Relaxed structures from a DFT study of As on Ga's site near the interface of Al2O3 on As-terminated In0.5Ga0.5As(001)

They can include metastable forms and reference structures, such as a clean host or a free molecule. Learned potentials proposed many of the starting structures, and made any amorphous part.

A periodic cell (Al116As113Ga47H8In48O162), relaxed in HSE06:
494
Lattice="11.849 11.7451 0 -11.849 11.7451 0 -0.5169 -0.4714 31.2563" pbc="T T T"
As 4.183 4.762 0.219
As -10.978 12.28 0.228
As 0.938 12.48 0.224
As -3.948 13.802 0.242
As 7.957 13.81 0.23
As 4.164 16.479 0.195
As -3.731 7.721 0.281
As -3.722 19.484 0.275
As -1.131 4.8 0.429
H 5.267 5.821 0.363
As -1.215 16.576 0.393
H 5.266 17.512 0.372
As 0.691 6.513 0.502
As -8.565 8.942 0.498
As 0.675 18.213 0.479
As 3.475 9.366 0.637
As 9.604 9.7 0.62
As -2.266 9.691 0.652
As -9.066 11.222 1.445
In -6.129 8.69 1.53
In 0.078 2.713 1.611
In 5.805 8.739 1.554
Ga 2.667 11.488 1.609
In -0.062 14.498 1.555
Ga -3.37 11.755 1.744
Ga 8.549 11.765 1.745
In 5.738 14.699 1.664
In -6.087 14.8 1.779
In -0.164 20.329 1.811
Ga 2.655 5.756 1.911
Ga -2.804 5.917 1.871
In -0.152 8.624 1.876
Ga 2.64 17.461 1.899
Ga -2.806 17.712 1.884
As 4.134 13.078 3.01
As -4.442 4.406 3.107
As -1.781 13.142 3.103
As 10.118 13.161 3.097
As -7.738 13.288 3.119
As 4.213 7.234 3.196
As -4.696 10.212 3.181
As 7.273 10.199 3.201
As -4.394 16.236 3.154
As 4.215 18.911 3.203
As 1.429 21.85 3.189
As 1.468 4.163 3.338
As 1.398 10.15 3.298
As 1.421 15.857 3.282
As -1.714 7.321 3.512
As -1.66 19.075 3.52
In 5.682 11.694 4.636
In 11.706 11.713 4.617
In -6.201 11.822 4.626
Ga -3.12 14.617 4.607
Ga 8.725 14.597 4.594
In 5.771 5.799 4.712
Ga 2.818 8.674 4.692
Ga -3.235 8.797 4.738
In -0.259 11.643 4.654
Ga 2.863 14.485 4.682
In 5.766 17.46 4.708
Ga 2.88 20.417 4.669
In -0.117 5.691 4.767
Ga 8.708 8.816 4.772
Ga -8.866 14.651 4.798
In -0.085 17.418 4.765
As -7.684 10.231 6.118
As 4.15 10.197 6.145
As -10.355 13.121 6.125
As 1.429 13.051 6.123
As 7.349 13.125 6.081
As -4.49 13.151 6.106
As -1.796 4.271 6.164
As 1.459 7.223 6.184
As -4.551 7.255 6.167
As 7.343 7.298 6.178
As -1.82 10.217 6.184
As 10.141 10.258 6.16
As -1.777 16.026 6.172
As 4.192 15.972 6.164
As 1.486 18.976 6.152
As 4.241 4.375 6.279
In -0.138 2.816 7.592
Ga -3.153 5.787 7.618
In -0.187 8.704 7.603
In -6.119 8.754 7.625
In 5.75 8.758 7.646
Ga -9.064 11.63 7.635
Ga 2.777 11.619 7.641
Ga -3.154 11.699 7.624
Ga 8.733 11.697 7.597
In 5.79 14.541 7.646
In -0.141 14.554 7.598
Ga -3.135 17.545 7.622
Ga 2.826 17.49 7.606
In -0.146 20.449 7.606
Ga 2.811 5.807 7.682
In -6.044 14.571 7.667
As -4.505 4.318 9.102
As 1.424 4.308 9.084
As -1.786 7.248 9.094
As 4.168 7.27 9.114
As -10.416 10.161 9.107
As -4.504 10.212 9.089
As 1.411 10.156 9.105
As 7.378 10.224 9.08
As -7.675 13.099 9.105
As -1.754 13.122 9.081
As 4.168 13.086 9.107
As 10.099 13.129 9.075
As 1.435 16.046 9.068
As -4.484 16.082 9.119
As -1.762 19.004 9.091
As 4.161 18.973 9.067
Ga 2.8 2.846 10.547
Ga -3.106 2.854 10.536
In -0.21 5.743 10.55
Ga -3.097 14.603 10.544
Ga 2.803 14.588 10.546
In -0.195 17.484 10.541
In -0.172 -0.097 10.55
In -6.129 5.773 10.572
In 5.726 5.78 10.584
Ga -9.057 8.655 10.556
Ga -3.144 8.745 10.57
Ga 2.783 8.682 10.578
Ga 8.722 8.75 10.569
In -6.076 11.649 10.602
In -0.177 11.648 10.557
In 5.786 11.646 10.595
As 1.401 1.414 11.999
As 1.378 7.201 12.014
As -4.534 7.256 12.015
As -7.646 10.092 12
As 4.208 10.11 12.008
As -4.465 13.178 12.025
As 1.4 13.162 12
As 7.385 13.177 12.026
As 1.386 18.94 12.012
As -4.523 19.01 12.015
As -1.754 4.252 12.058
As 4.147 4.289 12.066
As -1.756 10.203 12.053
As 10.103 10.207 12.055
As -1.741 16.001 12.059
As 4.148 16.032 12.066
Ga -9.041 11.623 13.319
Ga 2.812 11.636 13.325
Ga -3.182 5.744 13.42
Ga -3.176 17.492 13.419
Ga 2.688 5.71 13.502
In -0.175 8.687 13.508
Ga -3.077 11.757 13.5
Ga 8.776 11.758 13.501
Ga 2.691 17.451 13.506
In -0.168 20.429 13.505
In -0.151 2.824 13.602
In -6.084 8.674 13.596
In 5.768 8.678 13.594
In -6.04 14.615 13.55
In -0.149 14.57 13.608
In 5.81 14.616 13.551
As -10.407 10.271 14.825
As 1.441 10.276 14.822
As -7.69 13.03 14.8
As 4.161 13.036 14.808
As -1.86 7.177 14.878
As 4.027 7.166 14.941
As -4.433 10.294 14.902
As 7.419 10.296 14.902
As -1.856 18.924 14.879
As 4.027 18.908 14.948
As -1.698 1.374 15.149
As 1.4 4.275 15.146
As -4.527 4.443 15.061
As -1.7 13.118 15.149
As -4.527 16.19 15.056
As 1.402 16.02 15.153
Ga -3.052 8.808 16.32
Ga 8.798 8.808 16.32
Ga -8.991 8.893 16.302
Ga 2.859 8.896 16.296
In -6.213 11.573 16.375
In 5.638 11.573 16.376
Ga -9.052 14.303 16.422
Ga 2.798 14.305 16.429
Ga -3.132 2.963 16.472
In -0.311 5.816 16.486
Ga -3.136 14.708 16.47
In -0.312 17.562 16.489
In -6.324 5.747 16.574
In 5.522 5.749 16.568
In -11.919 11.541 16.608
In -0.07 11.542 16.609
As -5.26 7.997 17.515
As 0.752 8.013 17.5
As 6.587 7.997 17.514
As 0.75 19.758 17.506
H -3.411 12.102 17.733
H 8.443 12.099 17.727
As -9.71 12.343 17.779
As 2.139 12.344 17.785
As -4.521 13.137 17.759
As 7.334 13.134 17.758
As -7.264 15.29 17.762
As 4.592 15.283 17.768
As -1.189 9.499 17.921
As -7.142 9.624 17.877
As 4.705 9.623 17.874
As -1.191 21.246 17.922
As -1.845 4.527 18.249
As -1.85 16.27 18.247
H 1.073 7.718 18.95
H 1.069 19.464 18.956
Al 3.013 3.952 19.444
Al 3.015 15.693 19.442
O -2.257 11.507 19.744
O 9.592 11.514 19.743
O 1.413 4.663 19.76
O -4.963 5.9 19.825
O 1.413 16.4 19.751
O -4.969 17.646 19.827
Al -0.161 3.749 19.869
Al -4.93 7.843 19.908
Al 6.916 7.843 19.908
Al -0.165 15.489 19.861
O -0.007 1.962 19.962
Al -3.208 5.715 19.977
O -0.01 13.702 19.964
Al -3.214 17.458 19.976
Al -10.28 12.8 20.074
Al 1.566 12.797 20.08
O -4.907 9.61 20.202
O 6.94 9.612 20.199
Al -4.391 13.49 20.187
Al 7.467 13.491 20.185
O -7.345 12.095 20.326
O 4.507 12.098 20.32
O -3.072 7.487 20.402
O -3.075 19.231 20.395
Al -1.45 1.055 20.499
O -2.717 2.341 20.521
Al -3.526 10.674 20.52
Al 8.323 10.676 20.513
Al -1.455 12.796 20.501
O -2.723 14.079 20.523
O 3.823 5.162 20.569
Al -6.236 10.814 20.601
Al 5.613 10.816 20.603
O 3.825 16.904 20.566
O -9.101 14.244 20.655
O 2.748 14.245 20.669
O -5.76 14.533 20.716
O 6.099 14.537 20.71
Al -7.355 13.703 20.774
Al 4.504 13.707 20.765
Al -6.368 5.743 20.872
Al 5.476 5.744 20.875
O -4.739 11.911 20.931
O 7.112 11.913 20.931
Al 2.135 5.835 21.05
Al 2.135 17.577 21.041
O -6.396 7.508 21.081
O 5.452 7.51 21.088
O -10.732 11.62 21.267
O 1.122 11.62 21.276
O 2.633 7.518 21.405
O 2.634 19.26 21.393
O -0.695 3.86 21.597
O -3.1 4.96 21.605
O 0.394 6.38 21.606
O -0.704 15.604 21.587
O -3.109 16.701 21.603
O 0.393 18.122 21.586
Al -2.015 8.251 21.664
Al -2.021 19.993 21.659
O -0.314 8.883 21.842
O -0.318 20.623 21.833
O -2.719 9.879 21.88
O 9.129 9.879 21.872
Al -2.51 3.323 22.017
Al -7.707 8.314 21.996
Al 4.142 8.315 22.008
O -7.117 10.03 22.008
O 4.73 10.032 22.008
Al -2.516 15.065 22.015
O -1.356 0.747 22.278
O -1.356 12.483 22.279
O -5.602 5.124 22.402
Al 1.08 7.851 22.38
Al 0.637 10.397 22.363
O -5.611 16.865 22.404
Al 1.077 19.591 22.364
Al 0.635 22.138 22.35
O 1.995 4.762 22.51
O -7.438 14.395 22.507
O 4.421 14.395 22.5
Al -5.673 15.066 22.465
Al 6.184 15.069 22.46
O 1.99 16.501 22.497
Al 0.196 4.981 22.637
O -4.057 14.293 22.65
O 7.799 14.293 22.647
Al 0.192 16.724 22.62
Al 2.715 3.197 22.746
Al 2.713 14.931 22.713
Al -3.921 5.891 22.92
Al -3.932 17.628 22.921
O -2.579 7.168 22.988
O -9.927 9.392 23.009
O 1.923 9.397 23.023
O -2.595 18.911 22.981
Al -2.12 10.854 23.222
Al 9.726 10.855 23.212
Al -0.432 1.85 23.323
O 1.243 2.422 23.303
Al -0.433 13.588 23.324
O 1.242 14.164 23.29
Al -7.057 10.97 23.571
Al 4.791 10.971 23.571
O -1.742 3.002 23.674
O -7.747 7.714 23.701
O 4.096 7.714 23.713
O -5.96 12.485 23.75
O 5.891 12.485 23.748
O -1.746 14.739 23.669
O -0.448 10.721 23.818
O -0.451 22.462 23.804
O -3.386 11.763 24.018
O 8.464 11.762 24.012
Al -4.382 13.223 24.019
Al 7.469 13.224 24.015
O 1.231 7.301 24.081
O -8.313 12.249 24.117
O 3.538 12.249 24.11
O 1.236 19.031 24.059
O -4.765 7.036 24.238
O -4.777 18.772 24.242
O -0.397 5.165 24.326
O -5.735 14.888 24.317
O 6.123 14.89 24.311
O -0.408 16.908 24.305
O -3.529 4.851 24.384
O -5.725 10.002 24.37
O 6.122 9.998 24.364
Al -7.216 13.675 24.437
Al 4.634 13.678 24.426
O -3.538 16.587 24.383
Al -9.271 8.557 24.528
O -2.811 9.432 24.525
O 9.035 9.428 24.515
O 3.218 3.279 24.62
Al -3.048 7.71 24.626
Al 2.574 8.567 24.551
O 3.222 15.026 24.601
Al -3.062 19.453 24.618
Al -6.465 7.171 24.773
Al 5.374 7.163 24.784
O -8.088 9.957 24.837
O 3.76 9.959 24.842
Al -1.886 4.286 24.901
Al 7.701 10.44 24.949
Al -1.892 16.027 24.895
O -0.025 1.382 24.991
Al -4.147 10.441 24.958
O -0.016 13.13 24.992
Al -5.171 4.631 25.094
Al -5.179 16.372 25.104
Al 1.528 2.366 25.208
Al 1.535 14.12 25.19
O 5.093 5.46 25.268
Al 0.809 6.105 25.319
O 5.104 17.211 25.251
Al 0.815 17.826 25.292
Al -11.984 11.447 25.379
Al -0.128 11.453 25.394
Al -8.833 11.429 25.663
Al 3.022 11.438 25.663
Al 3.58 4.591 25.817
O -3.959 13.401 25.81
O 7.897 13.402 25.805
Al 3.593 16.339 25.791
O 2.457 5.878 25.942
O -10.502 10.72 25.912
O 1.355 10.728 25.933
O 2.467 17.622 25.915
O -2.289 18.706 25.946
O -2.27 6.973 25.957
Al -6.54 9.831 25.986
Al 5.312 9.829 25.982
O 0.984 15.405 26.224
O 0.983 3.635 26.258
O -6.527 8.073 26.306
O 5.317 8.073 26.312
O 2.224 8.421 26.307
O -9.395 13.019 26.286
O 2.462 13.034 26.271
O -6.916 13.698 26.262
O 4.939 13.712 26.251
O 2.223 20.155 26.276
O -1.992 3.443 26.447
O -1.994 15.187 26.445
O -1.519 11.789 26.484
O 10.328 11.782 26.473
Al -2.326 1.656 26.597
O -4.75 10.235 26.594
O 7.103 10.231 26.584
Al -2.334 13.403 26.606
Al 6.553 14.076 26.748
O 6.818 15.839 26.742
Al -5.303 14.068 26.759
O -5.04 15.83 26.751
O 0.297 6.704 26.912
O -7.458 11.073 26.888
O 4.416 11.097 26.866
O 0.291 18.436 26.876
Al -1.268 19.27 27.225
O -0.719 20.973 27.233
Al -1.266 7.539 27.254
O -0.706 9.239 27.271
Al 1.136 9.541 27.337
Al 1.119 21.259 27.288
O 3.507 15.587 27.436
Al 2.14 18.7 27.437
O 3.49 3.825 27.46
Al 2.143 6.973 27.469
Al -8.356 13.751 27.538
Al 3.499 13.768 27.523
Al 1.108 3.617 27.99
Al -6.641 7.59 28.035
Al 5.197 7.598 28.046
Al -1.22 10.817 27.987
Al 10.627 10.8 27.967
Al 1.105 15.383 27.958
O 3.823 6.506 28.24
Al 7.687 9.999 28.245
O 3.829 18.252 28.221
Al -2.159 3.69 28.302
Al -5.09 4.83 28.344
Al -4.157 9.999 28.254
Al -2.162 15.443 28.303
O -2.473 1.915 28.365
O -5.259 6.564 28.427
O 6.576 6.562 28.436
O -3.44 8.447 28.378
O 8.392 8.445 28.376
O -11.377 11.085 28.357
O 0.468 11.114 28.373
O -4.962 13.739 28.42
O -2.482 13.671 28.372
O 6.899 13.757 28.411
Al -5.103 16.573 28.351
O 1.842 2.076 28.64
O 1.785 8.438 28.649
Al 4.753 11.206 28.628
O 1.857 13.862 28.605
O 1.755 20.164 28.598
O -0.497 4.073 28.685
O 1.678 5.253 28.714
O -2.804 11.106 28.707
O 9.049 11.097 28.694
Al -7.099 11.184 28.65
O -0.496 15.83 28.668
O 1.68 17.019 28.678
O -3.387 4.89 28.767
O -1.509 6.73 28.836
O -7.146 9.121 28.781
O 4.706 9.142 28.774
O -3.393 16.647 28.752
O -1.507 18.483 28.817
O -7.406 13.046 28.897
O 4.455 13.069 28.886
Al 3.602 4.874 28.979
O -5.307 11.139 29.015
O 6.549 11.16 28.996
Al 3.61 16.622 28.955
Al -3.408 6.844 29.108
Al -3.415 18.586 29.096
O 2.982 11.029 29.172
Al -3.857 12.538 29.207
Al 7.993 12.532 29.186
O -6.433 15.809 29.206
O 5.422 15.824 29.2
O -8.852 10.986 29.253
Al 1.558 12.192 29.341
Al -0.085 17.457 29.328
Al -0.09 5.699 29.356
Al -10.294 12.137 29.352
Al -8.803 9.203 29.538
Al 3.065 9.27 29.578
Al -6.191 14.067 29.697
Al 5.67 14.084 29.681
H 9.484 9.439 30.442
H -2.385 9.435 30.474
